Relaxed structures: ScVF6

One point defect at a time was put into ScVF6: F vacancy; V vacancy; Sc interstitial. The perfect cell has 32 atoms. Its lattice was held, and the atoms relaxed.

ScVF6 (Fm-3m), spin-polarized, relaxed in PBEsol:
{"group": "Fm-3m", "cell": {"a": 7.857}, "sites": [["F", "24e", 0, 0, 0.2556], ["Sc", "4a", 0, 0, 0], ["V", "4b", 0, 0, 0.5]]}

A neutral F vacancy in ScVF6 (Fm-3m), 32-atom cell, spin-polarized, relaxed in r2SCAN:
{"group": "P4mm", "cell": {"a": 7.882, "c": 7.882}, "sites": [["F", "1a", 0, 0, 0.2583], ["F", "1a", 0, 0, 0.7519], ["F", "1b", 0.5, 0.5, 0.7302], ["F", "2c", 0, 0.5, 0.246], ["F", "2c", 0, 0.5, 0.7595], ["F", "4e", 0, 0.2485, 0.5065], ["F", "4e", 0, 0.2563, 0.0029], ["F", "4f", 0.2539, 0.5, 0.0157], ["F", "4f", 0.2549, 0.5, 0.478], ["Sc", "1a", 0, 0, 0.0049], ["Sc", "1b", 0.5, 0.5, 0.9706], ["Sc", "2c", 0, 0.5, 0.5017], ["V", "1a", 0, 0, 0.5054], ["V", "1b", 0.5, 0.5, 0.4863], ["V", "2c", 0, 0.5, 0.005]]}

A neutral F vacancy in ScVF6 (Fm-3m), 32-atom cell, spin-polarized, relaxed in PBEsol:
{"group": "P4mm", "cell": {"a": 7.857, "c": 7.857}, "sites": [["F", "1a", 0, 0, 0.2589], ["F", "1a", 0, 0, 0.7501], ["F", "1b", 0.5, 0.5, 0.7314], ["F", "2c", 0, 0.5, 0.2475], ["F", "2c", 0, 0.5, 0.7575], ["F", "4e", 0, 0.2461, 0.5054], ["F", "4e", 0, 0.256, 0.0029], ["F", "4f", 0.2527, 0.5, 0.0144], ["F", "4f", 0.2559, 0.5, 0.4799], ["Sc", "1a", 0, 0, 0.0044], ["Sc", "1b", 0.5, 0.5, 0.9722], ["Sc", "2c", 0, 0.5, 0.5017], ["V", "1a", 0, 0, 0.5048], ["V", "1b", 0.5, 0.5, 0.4893], ["V", "2c", 0, 0.5, 0.0047]]}

A neutral V vacancy in ScVF6 (Fm-3m), 32-atom cell, spin-polarized, relaxed in r2SCAN:
{"group": "Pm-3m", "cell": {"a": 7.882}, "sites": [["F", "6e", 0, 0, 0.2568], ["F", "6f", 0.2352, 0.5, 0.5], ["F", "12h", 0, 0.23, 0.5], ["Sc", "1a", 0, 0, 0], ["Sc", "3c", 0, 0.5, 0.5], ["V", "3d", 0, 0, 0.5]]}

A neutral V vacancy in ScVF6 (Fm-3m), 32-atom cell, spin-polarized, relaxed in PBEsol:
{"group": "Pm-3m", "cell": {"a": 7.857}, "sites": [["F", "6e", 0, 0, 0.2568], ["F", "6f", 0.235, 0.5, 0.5], ["F", "12h", 0, 0.2298, 0.5], ["Sc", "1a", 0, 0, 0], ["Sc", "3c", 0, 0.5, 0.5], ["V", "3d", 0, 0, 0.5]]}

A neutral Sc interstitial in ScVF6 (Fm-3m), 32-atom cell, spin-polarized, relaxed in r2SCAN:
{"group": "P-43m", "cell": {"a": 7.882}, "sites": [["F", "12i", 0.001, 0.222, 0.778], ["F", "12i", 0.2426, 0.2426, 0.498], ["Sc", "1a", 0, 0, 0], ["Sc", "4e", 0.2558, 0.2558, 0.7442], ["V", "4e", 0.2476, 0.2476, 0.2476]]}

A neutral Sc interstitial in ScVF6 (Fm-3m), 32-atom cell, spin-polarized, relaxed in PBEsol:
{"group": "P-43m", "cell": {"a": 7.857}, "sites": [["F", "12i", 0.0005, 0.2237, 0.7763], ["F", "12i", 0.244, 0.244, 0.4965], ["Sc", "1a", 0, 0, 0], ["Sc", "4e", 0.2565, 0.2565, 0.7435], ["V", "4e", 0.2473, 0.2473, 0.2473]]}
